Relaxed structures from a DFT study of Sc substituting for Al at the Σ5 (210)[001] symmetric tilt grain boundary in L12 Al3Sc

They can include metastable forms and reference structures, such as a clean host or a free molecule. Learned potentials proposed many of the starting structures, and made any amorphous part.

A periodic cell (125 Al and 43 Sc atoms), relaxed in r2SCAN with the first 24 atoms held:
168
Lattice="12.2598 0 0 0 9.1379 0 0 0 26.415" pbc="T T T"
Al 2.043 1.541 0.216
Al 6.13 1.541 0.216
Al 10.217 1.541 0.216
Sc 0 8.482 0.871
Sc 4.087 8.482 0.871
Sc 8.173 8.482 0.871
Al 2.043 4.019 1.262
Al 6.13 4.019 1.262
Al 10.217 4.019 1.262
Al 0 2.273 1.929
Al 4.087 2.273 1.929
Al 8.173 2.273 1.929
Al 0 6.841 24.487
Al 4.087 6.841 24.487
Al 8.173 6.841 24.487
Al 2.043 8.588 25.153
Al 6.13 8.588 25.153
Al 10.217 8.588 25.153
Sc 0 3.913 25.544
Sc 4.087 3.913 25.544
Sc 8.173 3.913 25.544
Al 2.043 6.11 26.199
Al 6.13 6.11 26.199
Al 10.217 6.11 26.199
Al 2.045 6.899 2.256
Al 6.131 6.898 2.255
Al 10.218 6.898 2.255
Al 2.045 0.434 2.86
Al 6.129 0.433 2.86
Al 10.218 0.434 2.858
Sc 0.001 4.998 2.985
Sc 4.087 4.998 2.986
Sc 8.175 4.998 2.983
Al 0.001 7.757 3.826
Al 4.087 7.757 3.828
Al 8.174 7.759 3.826
Al 2.042 3.157 3.883
Al 6.128 3.158 3.879
Al 10.218 3.159 3.881
Sc 0.003 1.335 4.745
Sc 4.083 1.334 4.75
Sc 8.174 1.34 4.746
Al 2.044 5.877 4.814
Al 6.129 5.879 4.814
Al 10.218 5.879 4.812
Al 0.004 4.044 5.712
Al 4.081 4.046 5.711
Al 8.175 4.052 5.704
Al 2.043 8.628 5.656
Al 6.128 8.631 5.653
Al 10.221 8.632 5.651
Al 2.042 2.201 6.625
Al 6.124 2.217 6.603
Al 10.225 2.217 6.605
Sc 0.005 6.792 6.592
Sc 4.083 6.792 6.595
Sc 8.173 6.794 6.591
Al 0.007 0.378 7.515
Al 4.082 0.376 7.523
Al 8.178 0.39 7.495
Al 2.047 4.937 7.548
Al 6.121 4.946 7.548
Al 10.222 4.942 7.546
Sc 8.173 3.107 8.45
Al 2.048 7.689 8.42
Al 6.121 7.697 8.395
Al 10.222 7.693 8.397
Sc 0.012 3.085 8.481
Sc 4.077 3.091 8.468
Al 6.115 1.287 9.314
Al 10.227 1.277 9.346
Al 0.02 5.818 9.328
Al 8.153 5.829 9.322
Al 2.056 1.257 9.421
Al 4.089 5.821 9.357
Sc 8.183 8.611 10.204
Al 2.065 4.004 10.32
Al 6.096 3.999 10.315
Al 10.22 3.98 10.32
Sc 4.074 8.543 10.282
Sc 0.014 8.572 10.263
Al 2.028 6.628 10.998
Al 10.211 6.637 10.968
Al 6.162 6.718 10.985
Al 8.171 2.241 11.247
Al 4.013 2.149 11.337
Al 0.065 2.164 11.314
Al 6.125 0.559 11.912
Al 10.199 0.525 12.026
Sc 0.016 4.936 12.155
Sc 8.112 4.97 12.17
Sc 4.116 5.096 12.255
Al 8.68 7.663 12.847
Al 11.734 7.654 12.85
Al 6.114 3.026 12.995
Sc 2.202 8.422 13.023
Al 2.066 3.004 13.092
Al 10.184 3.099 13.111
Al 5.92 7.709 13.451
Sc 8.058 0.926 14.101
Al 10.213 5.625 14.147
Sc 4.286 0.976 14.202
Sc 12.169 1.011 14.155
Al 2.014 5.501 14.204
Al 6.111 5.219 14.416
Al 3.993 7.046 15.108
Al 8.065 7.031 15.233
Al 0.112 7.109 15.216
Al 2.057 2.274 15.526
Al 6.155 2.444 15.538
Al 10.164 2.279 15.553
Sc 12.243 4.224 15.998
Al 2.081 8.81 16.043
Sc 4.031 4.245 16.116
Sc 8.222 4.263 16.103
Al 6.111 8.846 16.145
Al 10.2 8.797 16.061
Al 2.029 6.058 17.016
Al 10.235 6.085 16.981
Al 4.1 1.481 17.094
Al 8.149 1.478 17.093
Al 12.258 1.467 17.072
Al 6.105 6.058 17.054
Al 2.024 3.351 18.008
Al 6.131 3.363 18.043
Al 10.223 3.358 18.003
Sc 0.001 7.87 17.981
Sc 4.079 7.856 17.976
Sc 8.168 7.867 17.973
Al 10.211 0.566 18.849
Al 2.045 0.562 18.857
Al 6.127 0.562 18.888
Al 0 5.125 18.852
Al 4.068 5.121 18.895
Al 8.176 5.13 18.883
Sc 4.079 2.381 19.828
Sc 8.176 2.392 19.833
Sc 12.257 2.38 19.813
Al 2.038 6.932 19.799
Al 6.124 6.932 19.807
Al 10.217 6.934 19.794
Al 2.037 4.199 20.749
Al 4.083 8.758 20.723
Al 8.175 8.762 20.72
Al 12.256 8.761 20.721
Al 6.126 4.198 20.763
Al 10.219 4.198 20.754
Al 2.038 1.422 21.608
Al 6.128 1.423 21.615
Al 10.217 1.425 21.607
Sc 4.08 6.016 21.665
Sc 8.175 6.015 21.658
Sc 12.258 6.016 21.655
Al 2.037 7.822 22.527
Al 6.127 7.821 22.53
Al 10.215 7.821 22.528
Al 4.083 3.277 22.59
Al 8.174 3.279 22.592
Al 12.258 3.279 22.584
Sc -0.001 0.497 23.461
Sc 4.084 0.495 23.461
Sc 8.173 0.497 23.457
Al 2.039 5.067 23.55
Al 6.127 5.067 23.552
Al 10.215 5.068 23.55
Al 2.041 2.393 24.163
Al 6.13 2.392 24.165
Al 10.216 2.394 24.163

A periodic cell (126 Al and 42 Sc atoms), relaxed in r2SCAN with the first 24 atoms held:
168
Lattice="12.2598 0 0 0 9.1379 0 0 0 26.415" pbc="T T T"
Al 2.043 1.541 0.216
Al 6.13 1.541 0.216
Al 10.217 1.541 0.216
Sc 0 8.482 0.871
Sc 4.087 8.482 0.871
Sc 8.173 8.482 0.871
Al 2.043 4.019 1.262
Al 6.13 4.019 1.262
Al 10.217 4.019 1.262
Al 0 2.273 1.929
Al 4.087 2.273 1.929
Al 8.173 2.273 1.929
Al 0 6.841 24.487
Al 4.087 6.841 24.487
Al 8.173 6.841 24.487
Al 2.043 8.588 25.153
Al 6.13 8.588 25.153
Al 10.217 8.588 25.153
Sc 0 3.913 25.544
Sc 4.087 3.913 25.544
Sc 8.173 3.913 25.544
Al 2.043 6.11 26.199
Al 6.13 6.11 26.199
Al 10.217 6.11 26.199
Al 2.045 6.91 2.259
Al 6.131 6.908 2.258
Al 10.218 6.908 2.257
Al 2.045 0.444 2.865
Al 6.128 0.445 2.863
Al 10.218 0.447 2.861
Sc 0.001 5.01 2.985
Sc 4.087 5.01 2.987
Sc 8.175 5.009 2.98
Al 0.001 7.774 3.83
Al 4.086 7.775 3.833
Al 8.173 7.772 3.831
Al 2.042 3.174 3.886
Al 6.13 3.174 3.883
Al 10.216 3.175 3.883
Sc 0.001 1.356 4.751
Sc 4.084 1.357 4.758
Sc 8.172 1.356 4.751
Al 2.044 5.903 4.82
Al 6.131 5.9 4.818
Al 10.216 5.898 4.815
Al 0.002 4.072 5.713
Al 4.083 4.076 5.716
Al 8.174 4.075 5.707
Al 2.043 8.655 5.659
Al 6.125 8.654 5.666
Al 10.22 8.653 5.657
Al 2.042 2.227 6.63
Al 6.126 2.242 6.612
Al 10.22 2.242 6.609
Sc 0.006 6.822 6.603
Sc 4.08 6.823 6.609
Sc 8.172 6.82 6.602
Al 0.004 0.411 7.521
Al 4.077 0.409 7.539
Al 8.175 0.416 7.505
Al 10.217 4.969 7.547
Al 2.046 4.982 7.56
Al 6.125 4.98 7.556
Al 2.047 7.748 8.443
Al 6.114 7.731 8.414
Al 10.224 7.72 8.405
Sc 0.005 3.128 8.469
Sc 4.083 3.141 8.459
Sc 8.172 3.132 8.465
Al 6.113 1.312 9.324
Al 10.228 1.306 9.349
Al 0.009 5.854 9.332
Al 8.149 5.856 9.332
Al 2.05 1.317 9.409
Al 4.093 5.879 9.379
Sc 8.198 8.634 10.22
Al 2.069 4.049 10.307
Al 6.095 4.034 10.328
Al 10.222 4.001 10.334
Sc 0.004 8.618 10.273
Sc 4.042 8.605 10.35
Al 10.219 6.645 10.969
Al 2.011 6.671 10.972
Al 6.153 6.75 10.988
Al 0.04 2.22 11.277
Al 4.066 2.228 11.28
Al 8.164 2.261 11.264
Al 6.126 0.546 11.927
Al 10.236 0.541 12.056
Sc 0.048 4.949 12.183
Sc 8.104 4.993 12.197
Sc 4.095 5.151 12.294
Al 11.703 7.643 12.881
Al 8.71 7.673 12.859
Al 2.093 2.938 12.987
Al 6.082 3.019 12.996
Al 10.204 3.103 13.12
Al 2.141 7.855 13.275
Al 6.013 7.664 13.47
Sc 4.128 0.783 14.109
Sc 0.084 0.92 14.103
Sc 8.067 0.932 14.086
Al 10.221 5.593 14.16
Al 2.042 5.227 14.357
Al 6.114 5.17 14.437
Al 4.041 6.931 15.143
Al 0.113 6.966 15.225
Al 8.078 6.969 15.233
Al 10.214 2.194 15.523
Al 2.084 2.324 15.478
Al 6.093 2.342 15.501
Al 10.224 8.725 15.994
Sc 8.226 4.178 16.074
Sc 12.215 4.173 16.062
Al 2.074 8.791 16.072
Al 6.101 8.79 16.114
Sc 4.074 4.207 16.183
Al 0.026 1.419 17.045
Al 10.226 6.029 16.995
Al 4.084 1.428 17.065
Al 8.151 1.421 17.058
Al 2.036 6 17.053
Al 6.124 6.007 17.071
Al 2.031 3.297 18.013
Al 6.138 3.301 18.026
Al 10.218 3.299 17.992
Sc 0.006 7.829 17.956
Sc 4.077 7.816 17.956
Sc 8.173 7.828 17.962
Al 10.217 0.525 18.824
Al 2.044 0.517 18.862
Al 6.125 0.521 18.868
Al 4.082 5.085 18.915
Al 8.18 5.088 18.872
Al 12.251 5.087 18.866
Sc 4.083 2.346 19.821
Sc 12.257 2.347 19.804
Sc 8.176 2.352 19.812
Al 2.039 6.904 19.801
Al 6.128 6.903 19.804
Al 10.219 6.906 19.788
Al 10.217 4.166 20.749
Al 4.084 8.729 20.712
Al 8.176 8.733 20.708
Al 12.257 8.732 20.707
Al 2.039 4.166 20.756
Al 6.13 4.167 20.758
Al 2.039 1.397 21.603
Al 6.13 1.399 21.605
Al 10.217 1.399 21.596
Sc 4.084 5.992 21.666
Sc 8.177 5.993 21.654
Sc 12.256 5.992 21.654
Al 2.038 7.801 22.527
Al 6.129 7.8 22.528
Al 10.215 7.8 22.526
Al 4.085 3.256 22.588
Al 8.174 3.258 22.584
Al 12.258 3.258 22.581
Sc 4.085 0.479 23.448
Sc 8.174 0.48 23.444
Sc 12.259 0.48 23.445
Al 2.039 5.052 23.55
Al 6.129 5.052 23.55
Al 10.214 5.053 23.548
Al 2.041 2.378 24.161
Al 6.131 2.377 24.161
Al 10.215 2.378 24.159

A periodic cell (125 Al and 43 Sc atoms), relaxed in r2SCAN with the first 24 atoms held:
168
Lattice="12.2598 0 0 0 9.1379 0 0 0 26.415" pbc="T T T"
Al 2.043 1.541 0.216
Al 6.13 1.541 0.216
Al 10.217 1.541 0.216
Sc 0 8.482 0.871
Sc 4.087 8.482 0.871
Sc 8.173 8.482 0.871
Al 2.043 4.019 1.262
Al 6.13 4.019 1.262
Al 10.217 4.019 1.262
Al 0 2.273 1.929
Al 4.087 2.273 1.929
Al 8.173 2.273 1.929
Al 0 6.841 24.487
Al 4.087 6.841 24.487
Al 8.173 6.841 24.487
Al 2.043 8.588 25.153
Al 6.13 8.588 25.153
Al 10.217 8.588 25.153
Sc 0 3.913 25.544
Sc 4.087 3.913 25.544
Sc 8.173 3.913 25.544
Al 2.043 6.11 26.199
Al 6.13 6.11 26.199
Al 10.217 6.11 26.199
Al 2.046 6.931 2.256
Al 6.138 6.93 2.256
Al 10.222 6.928 2.259
Al 2.047 0.469 2.86
Al 6.138 0.468 2.861
Al 10.221 0.467 2.862
Sc 0.003 5.034 2.975
Sc 4.093 5.036 2.969
Sc 8.182 5.032 2.978
Al 0.004 7.803 3.836
Al 4.093 7.805 3.826
Al 8.183 7.802 3.835
Al 2.047 3.21 3.882
Al 6.14 3.211 3.886
Al 10.222 3.204 3.883
Sc 4.099 1.398 4.743
Sc 0.003 1.396 4.751
Sc 8.186 1.395 4.75
Al 2.049 5.941 4.812
Al 6.145 5.938 4.815
Al 10.225 5.933 4.831
Al 0.001 4.127 5.706
Al 4.101 4.129 5.699
Al 8.191 4.122 5.722
Al 2.051 8.701 5.651
Al 6.15 8.702 5.655
Al 10.224 8.698 5.667
Al 2.062 2.294 6.587
Al 6.148 2.297 6.604
Al 10.226 2.298 6.614
Sc 4.106 6.881 6.592
Sc 8.193 6.867 6.615
Sc 12.258 6.867 6.62
Al 4.111 0.481 7.479
Al 8.199 0.467 7.54
Al 12.258 0.46 7.53
Al 2.061 5.058 7.55
Al 6.149 5.05 7.558
Al 10.227 5.024 7.669
Sc 0.063 3.184 8.419
Sc 4.102 3.215 8.447
Al 2.045 7.814 8.379
Al 6.173 7.822 8.395
Al 10.218 7.813 8.441
Sc 8.158 3.184 8.466
Al 2.082 1.362 9.298
Al 10.244 1.389 9.316
Al 4.104 5.957 9.344
Al 6.158 1.4 9.357
Al 8.191 5.913 9.425
Al 12.255 5.91 9.422
Sc 4.115 8.729 10.183
Al 2.06 4.192 10.326
Al 6.121 4.168 10.342
Sc 12.21 8.686 10.344
Sc 8.249 8.739 10.374
Sc 10.281 3.917 10.747
Al 10.195 6.715 10.935
Al 2.11 6.897 10.915
Al 6.105 6.869 10.922
Al 0.255 2.268 11.168
Al 4.089 2.323 11.224
Al 8.023 2.375 11.412
Al 2.111 0.543 11.948
Al 6.086 0.592 11.97
Al 10.257 1.149 12.222
Sc 4.073 5.306 12.33
Sc 7.98 5.431 12.4
Sc 0.144 5.663 12.427
Al 2.19 3.045 12.981
Al 5.995 3.066 13.035
Al 10.2 7.778 13.27
Al 11.745 3.168 13.442
Al 2.117 7.593 13.449
Al 6.059 7.599 13.424
Sc 8.048 0.539 14.141
Sc 4.063 0.648 14.127
Sc 0.088 0.49 14.179
Al 10.165 5.063 14.261
Al 2.029 5.111 14.505
Al 6.072 5.142 14.515
Al 8.161 6.857 15.105
Al 12.211 6.869 15.14
Al 4.07 6.856 15.195
Al 10.15 2.223 15.266
Al 2 2.221 15.462
Al 6.102 2.205 15.486
Al 10.198 8.693 16.048
Al 2.047 8.668 16.113
Al 6.096 8.66 16.088
Sc 4.052 4.09 16.195
Sc 8.156 4.122 16.154
Sc 12.207 4.122 16.166
Al 8.168 1.354 17.018
Al 12.205 1.351 17.038
Al 10.192 5.939 17.035
Al 4.058 1.341 17.06
Al 2.024 5.935 17.109
Al 6.107 5.931 17.11
Sc 8.161 7.756 17.925
Sc 12.235 7.751 17.94
Al 2.013 3.208 18.026
Al 6.113 3.213 18.025
Al 10.193 3.193 17.968
Sc 4.069 7.753 17.985
Al 10.2 0.446 18.855
Al 2.017 0.456 18.862
Al 6.12 0.456 18.853
Al 4.068 5.022 18.921
Al 8.164 5.026 18.902
Al 12.225 5.025 18.905
Sc 4.071 2.287 19.821
Sc 8.166 2.285 19.799
Sc 12.234 2.286 19.809
Al 2.019 6.849 19.815
Al 10.2 6.849 19.796
Al 6.124 6.852 19.812
Al 4.077 8.681 20.715
Al 8.164 8.679 20.701
Al 12.242 8.676 20.704
Al 2.025 4.114 20.767
Al 6.122 4.115 20.765
Al 10.201 4.115 20.753
Al 2.028 1.357 21.603
Al 6.124 1.357 21.601
Al 10.204 1.359 21.599
Sc 4.076 5.952 21.667
Sc 8.165 5.952 21.665
Sc 12.244 5.952 21.668
Al 2.031 7.765 22.535
Al 6.123 7.767 22.534
Al 10.206 7.768 22.529
Al 4.079 3.224 22.588
Al 8.167 3.223 22.583
Al 12.25 3.223 22.584
Sc 4.081 0.456 23.44
Sc 8.17 0.456 23.437
Sc 12.251 0.456 23.437
Al 2.035 5.027 23.553
Al 6.124 5.026 23.552
Al 10.208 5.027 23.551
Al 2.036 2.353 24.16
Al 6.127 2.354 24.16
Al 10.211 2.355 24.16

A periodic cell (126 Al and 42 Sc atoms), relaxed in r2SCAN with the first 24 atoms held:
168
Lattice="12.2598 0 0 0 9.1379 0 0 0 26.415" pbc="T T T"
Al 2.043 1.541 0.216
Al 6.13 1.541 0.216
Al 10.217 1.541 0.216
Sc 0 8.482 0.871
Sc 4.087 8.482 0.871
Sc 8.173 8.482 0.871
Al 2.043 4.019 1.262
Al 6.13 4.019 1.262
Al 10.217 4.019 1.262
Al 0 2.273 1.929
Al 4.087 2.273 1.929
Al 8.173 2.273 1.929
Al 0 6.841 24.487
Al 4.087 6.841 24.487
Al 8.173 6.841 24.487
Al 2.043 8.588 25.153
Al 6.13 8.588 25.153
Al 10.217 8.588 25.153
Sc 0 3.913 25.544
Sc 4.087 3.913 25.544
Sc 8.173 3.913 25.544
Al 2.043 6.11 26.199
Al 6.13 6.11 26.199
Al 10.217 6.11 26.199
Al 2.044 6.924 2.255
Al 6.13 6.924 2.255
Al 10.217 6.924 2.255
Al 2.042 0.463 2.861
Al 6.129 0.463 2.861
Al 10.215 0.463 2.861
Sc 4.085 5.027 2.974
Sc 8.172 5.027 2.974
Sc 12.258 5.027 2.974
Al 4.084 7.796 3.828
Al 8.171 7.796 3.828
Al 12.257 7.796 3.828
Al 2.039 3.201 3.883
Al 6.126 3.201 3.883
Al 10.212 3.201 3.883
Sc 4.082 1.388 4.745
Sc 8.169 1.388 4.745
Sc 12.256 1.388 4.745
Al 2.04 5.927 4.813
Al 6.126 5.927 4.813
Al 10.213 5.927 4.813
Al 2.038 8.689 5.65
Al 6.125 8.689 5.65
Al 10.212 8.689 5.649
Al 4.081 4.112 5.708
Al 8.168 4.112 5.708
Al 12.255 4.113 5.708
Al 2.038 2.288 6.603
Al 6.125 2.288 6.603
Al 10.211 2.288 6.603
Sc 4.082 6.856 6.604
Sc 8.168 6.856 6.603
Sc 12.255 6.856 6.604
Al 4.081 0.462 7.5
Al 8.168 0.462 7.5
Al 12.255 0.462 7.5
Al 2.038 5.023 7.558
Al 6.124 5.024 7.558
Al 10.211 5.023 7.558
Al 2.037 7.785 8.395
Al 6.123 7.785 8.395
Al 10.21 7.785 8.395
Sc 4.081 3.187 8.463
Sc 8.167 3.187 8.463
Sc 12.254 3.187 8.463
Al 2.037 1.373 9.322
Al 6.124 1.373 9.322
Al 10.211 1.374 9.322
Al 4.079 5.917 9.379
Al 8.166 5.917 9.379
Al 12.252 5.917 9.379
Sc 4.078 8.686 10.235
Sc 8.165 8.686 10.234
Sc 12.251 8.686 10.234
Al 2.035 4.111 10.347
Al 6.122 4.111 10.346
Al 10.208 4.111 10.346
Al 2.033 6.788 10.953
Al 6.12 6.788 10.952
Al 10.206 6.788 10.952
Al 4.077 2.303 11.281
Al 8.164 2.303 11.281
Al 12.251 2.303 11.281
Al 2.035 0.564 11.941
Al 6.122 0.564 11.941
Al 10.209 0.564 11.941
Sc 4.078 5.226 12.333
Sc 8.165 5.227 12.334
Sc 12.251 5.225 12.333
Al 2.032 3.037 12.995
Al 6.119 3.036 12.995
Al 10.205 3.037 12.994
Al 2.037 7.611 13.421
Al 6.123 7.61 13.42
Al 10.21 7.611 13.421
Sc 4.079 0.676 14.075
Sc 8.165 0.675 14.075
Sc 12.252 0.676 14.075
Al 2.037 5.136 14.468
Al 6.123 5.136 14.467
Al 10.21 5.136 14.468
Al 4.079 6.877 15.131
Al 8.166 6.876 15.131
Al 12.252 6.877 15.131
Al 2.037 2.224 15.463
Al 6.124 2.224 15.463
Al 10.211 2.225 15.463
Al 2.04 8.689 16.066
Al 6.126 8.689 16.066
Al 10.213 8.689 16.067
Sc 4.081 4.123 16.18
Sc 8.167 4.123 16.18
Sc 12.254 4.123 16.181
Al 4.081 1.353 17.035
Al 8.168 1.353 17.035
Al 12.254 1.353 17.035
Al 2.039 5.947 17.089
Al 6.126 5.947 17.088
Al 10.212 5.947 17.088
Al 2.038 3.22 18.019
Al 6.125 3.22 18.019
Al 10.212 3.22 18.019
Sc 4.082 7.76 17.951
Sc 8.168 7.76 17.951
Sc 12.255 7.76 17.951
Al 2.039 0.46 18.855
Al 6.125 0.46 18.855
Al 10.212 0.46 18.855
Al 4.082 5.033 18.913
Al 8.168 5.033 18.913
Al 12.255 5.033 18.914
Sc 4.082 2.29 19.811
Sc 8.169 2.29 19.811
Sc 12.256 2.29 19.811
Al 2.039 6.859 19.81
Al 6.126 6.859 19.81
Al 10.212 6.859 19.81
Al 4.083 8.685 20.707
Al 8.17 8.685 20.707
Al 12.257 8.685 20.707
Al 2.04 4.121 20.766
Al 6.126 4.121 20.766
Al 10.213 4.121 20.766
Al 2.04 1.361 21.602
Al 6.127 1.361 21.602
Al 10.213 1.361 21.602
Sc 4.083 5.958 21.669
Sc 8.17 5.958 21.669
Sc 12.256 5.958 21.669
Al 2.039 7.771 22.532
Al 6.126 7.771 22.532
Al 10.212 7.771 22.532
Al 4.084 3.227 22.586
Al 8.171 3.227 22.586
Al 12.257 3.227 22.586
Sc 4.085 0.458 23.44
Sc 8.171 0.458 23.44
Sc 12.258 0.458 23.439
Al 2.039 5.03 23.553
Al 6.125 5.03 23.553
Al 10.212 5.03 23.553
Al 2.041 2.356 24.161
Al 6.128 2.356 24.161
Al 10.214 2.356 24.161

A slab (125 Al and 43 Sc atoms), relaxed in r2SCAN with the first 24 atoms held:
168
Lattice="12.2598 0 0 0 9.1379 0 0 0 38.92" pbc="T T F"
Al 0.001 6.84 17.536
Al 4.088 6.84 17.536
Al 8.174 6.84 17.536
Al 2.044 8.568 18.208
Al 6.131 8.568 18.208
Al 10.217 8.568 18.208
Sc 0.001 3.914 18.576
Sc 4.088 3.914 18.576
Sc 8.174 3.914 18.576
Al 2.044 6.105 19.265
Al 6.131 6.105 19.265
Al 10.217 6.105 19.265
Al 2.044 1.536 19.653
Al 6.131 1.536 19.653
Al 10.217 1.536 19.653
Sc 0.001 8.483 20.342
Sc 4.088 8.483 20.342
Sc 8.174 8.483 20.342
Al 2.044 3.999 20.71
Al 6.131 3.999 20.71
Al 10.217 3.999 20.71
Al 0.001 2.271 21.382
Al 4.088 2.271 21.382
Al 8.174 2.271 21.382
Al 2.037 7.721 6.492
Al 6.124 7.721 6.492
Al 10.211 7.721 6.492
Sc 4.082 0.465 7.273
Sc 8.169 0.465 7.273
Sc 12.255 0.465 7.273
Al 2.037 5.134 7.479
Al 6.123 5.134 7.479
Al 10.21 5.134 7.479
Al 4.082 6.812 8.112
Al 8.168 6.812 8.112
Al 12.255 6.812 8.112
Al 2.041 2.311 8.267
Al 6.127 2.311 8.267
Al 10.214 2.311 8.268
Al 2.039 8.659 9.12
Al 6.126 8.659 9.12
Al 10.213 8.659 9.12
Sc 4.082 4.131 9.239
Sc 8.169 4.131 9.239
Sc 12.256 4.131 9.239
Al 4.083 1.38 10.037
Al 8.169 1.38 10.037
Al 12.256 1.38 10.037
Al 2.039 5.967 10.127
Al 6.125 5.967 10.127
Al 10.212 5.967 10.127
Al 2.04 3.2 11.015
Al 6.127 3.2 11.014
Al 10.213 3.2 11.014
Sc 4.083 7.79 11.018
Sc 8.169 7.79 11.018
Sc 12.256 7.79 11.018
Al 2.04 0.478 11.906
Al 6.127 0.478 11.906
Al 10.213 0.478 11.906
Al 4.083 5.047 11.952
Al 8.169 5.047 11.952
Al 12.256 5.047 11.952
Sc 4.083 2.3 12.839
Sc 8.17 2.3 12.838
Sc 12.257 2.3 12.839
Al 2.041 6.867 12.859
Al 6.127 6.867 12.859
Al 10.214 6.867 12.859
Al 2.041 4.129 13.799
Al 6.128 4.129 13.799
Al 10.214 4.129 13.799
Al 4.083 8.696 13.765
Al 8.17 8.697 13.765
Al 12.257 8.696 13.766
Al 2.04 1.37 14.645
Al 6.127 1.371 14.645
Al 10.213 1.371 14.645
Sc 4.084 5.965 14.721
Sc 8.171 5.965 14.721
Sc 12.257 5.965 14.721
Al -0.001 3.233 15.619
Al 4.086 3.233 15.619
Al 8.172 3.233 15.619
Al 2.04 7.782 15.586
Al 6.127 7.782 15.586
Al 10.214 7.782 15.586
Sc 0 0.468 16.507
Sc 4.086 0.467 16.507
Sc 8.173 0.468 16.507
Al 2.042 5.037 16.596
Al 6.129 5.037 16.596
Al 10.215 5.037 16.596
Al 2.044 2.37 17.192
Al 6.13 2.37 17.192
Al 10.216 2.37 17.192
Al 2.044 6.942 21.724
Al 6.131 6.942 21.724
Al 10.216 6.942 21.724
Al 2.042 0.471 22.322
Al 6.129 0.471 22.322
Al 10.216 0.471 22.323
Sc -0.001 5.039 22.406
Sc 4.088 5.04 22.407
Sc 8.174 5.04 22.408
Al 2.041 3.214 23.334
Al 6.129 3.216 23.333
Al 10.214 3.215 23.333
Al 4.087 7.805 23.297
Al 8.173 7.805 23.298
Al 12.258 7.805 23.298
Sc -0.001 1.399 24.201
Sc 4.084 1.399 24.2
Sc 8.172 1.398 24.2
Al 2.041 5.94 24.268
Al 6.13 5.941 24.27
Al 10.213 5.941 24.27
Al 4.085 4.13 25.149
Al 12.257 4.13 25.149
Al 2.041 8.699 25.112
Al 6.129 8.703 25.123
Al 10.215 8.703 25.123
Al 8.172 4.128 25.15
Al 2.042 2.296 26.069
Al 6.128 2.301 26.063
Al 10.215 2.301 26.063
Sc 4.086 6.874 26.071
Sc 8.172 6.873 26.072
Sc 12.256 6.874 26.072
Al 0.002 0.484 26.973
Al 4.078 0.484 26.972
Al 8.17 0.48 26.974
Al 2.041 5.048 26.998
Al 6.13 5.048 27.008
Al 10.213 5.048 27.01
Sc 0.008 3.222 27.894
Sc 4.074 3.221 27.893
Sc 8.171 3.22 27.905
Al 2.041 7.795 27.883
Al 6.134 7.779 27.896
Al 10.209 7.779 27.897
Al 6.123 1.407 28.805
Al 10.218 1.407 28.804
Al 2.041 1.403 28.927
Al 4.101 5.948 28.851
Al 12.241 5.948 28.852
Al 8.171 5.957 28.87
Sc 4.087 8.695 29.666
Sc 8.171 8.713 29.702
Sc 12.255 8.694 29.668
Al 2.042 4.147 29.776
Al 6.124 4.085 29.797
Al 10.217 4.084 29.797
Al 2.041 6.854 30.56
Al 6.137 6.895 30.64
Al 10.206 6.894 30.641
Al 8.17 2.25 30.83
Al 0.046 2.266 30.793
Al 4.035 2.267 30.789
Al 6.054 0.572 31.468
Al 10.282 0.573 31.467
Sc 4.101 5.094 31.622
Sc 8.17 5.053 31.634
Sc 12.241 5.093 31.622
Sc 2.045 0.362 31.896
Al 2.04 3.242 32.382
Al 6.128 3.174 32.417
Al 10.209 3.175 32.419
